Relaxed surfaces of KTaS2 (P63/mmc)

Miller indices refer to the conventional cell with roughly a = 3.4 Å, c = 15.6 Å. A slab's termination, or an adsorbate's site, needn't be the most stable one. Unless it was free, the lattice is the bulk crystal's, which may come from another functional.

A (0001) slab (4 K, 8 S and 4 Ta atoms), relaxed in r2SCAN:
16
Lattice="3.451 0 0 0 5.9773 0 0 0 30.9286" pbc="T T F"
K 0 5.961 7.939
S 0 2.015 10.103
S 1.726 4.958 10.126
Ta 1.726 1.002 11.614
Ta 0 3.978 11.632
S 0 1.986 13.146
S 1.726 4.987 13.151
K 0 0 15.472
K 1.726 2.989 15.457
S 1.726 1.002 17.783
S 0 3.979 17.778
Ta 0 1.986 19.315
Ta 1.726 4.988 19.297
S 1.726 0.973 20.825
S 0 4.008 20.802
K 1.726 3.005 22.989

A (0001) slab (2 K, 4 S and 2 Ta atoms), relaxed in r2SCAN with the first 3 atoms held:
8
Lattice="3.451 0 0 -1.7255 2.9887 0 0 0 28.6124" pbc="T T F"
Ta 1.726 0.996 11.622
S 0 1.992 13.148
K 0 0 15.464
K 0 0 7.815
S 0 1.992 10.095
S 1.726 0.996 17.752
Ta 0 1.992 19.295
S 1.726 0.996 20.775

A (11-22) slab (14 K, 28 S and 14 Ta atoms), relaxed in r2SCAN:
56
Lattice="5.9773 0 0 0 15.7513 0 0 0 27.3451" pbc="T T F"
K 0.022 8.673 7.059
S 3.025 9.179 7.267
S 0.126 5.297 7.702
K 3.104 5.808 7.653
S 4.777 1.808 8.287
K 0.368 14.805 8.318
S 4.166 12.508 8.712
Ta 0.351 3.386 9.036
Ta 2.706 10.68 9.003
S 1.878 1.497 9.899
S 0.883 9.338 10.032
S 1.127 12.322 10.434
Ta 4.048 2.806 10.471
S 2.091 4.455 10.527
Ta 4.957 10.92 10.53
K 5.723 6.619 10.553
K 3.146 14.631 10.741
S 3.966 9.001 11.676
S 5.013 1.02 11.757
Ta 0.982 2.57 12.002
Ta 2.024 10.524 12.03
S 5.016 4.103 12.34
S 3.981 12.058 12.434
K 2.935 6.368 12.658
K 0.151 14.165 12.711
S 2.012 0.727 13.349
S 0.995 8.618 13.294
Ta 3.99 2.237 13.673
Ta 4.991 10.112 13.673
S 2.012 3.746 13.996
S 0.995 11.606 14.051
K 0.151 6.06 14.634
K 2.935 13.856 14.687
S 3.981 8.166 14.911
S 5.016 0.37 15.005
Ta 0.982 1.903 15.343
Ta 2.024 9.701 15.315
S 5.013 3.453 15.589
S 3.966 11.223 15.669
K 3.146 5.594 16.604
S 2.091 0.019 16.818
Ta 4.957 9.305 16.815
K 5.723 13.605 16.792
Ta 4.048 1.667 16.875
S 1.127 7.902 16.912
S 0.883 10.887 17.313
S 1.878 2.976 17.446
Ta 0.351 1.088 18.309
Ta 2.706 9.545 18.342
S 4.166 7.716 18.633
K 0.368 5.419 19.027
S 4.777 2.665 19.058
S 0.126 14.928 19.643
K 3.104 14.417 19.692
S 3.025 11.046 20.078
K 0.022 11.552 20.286
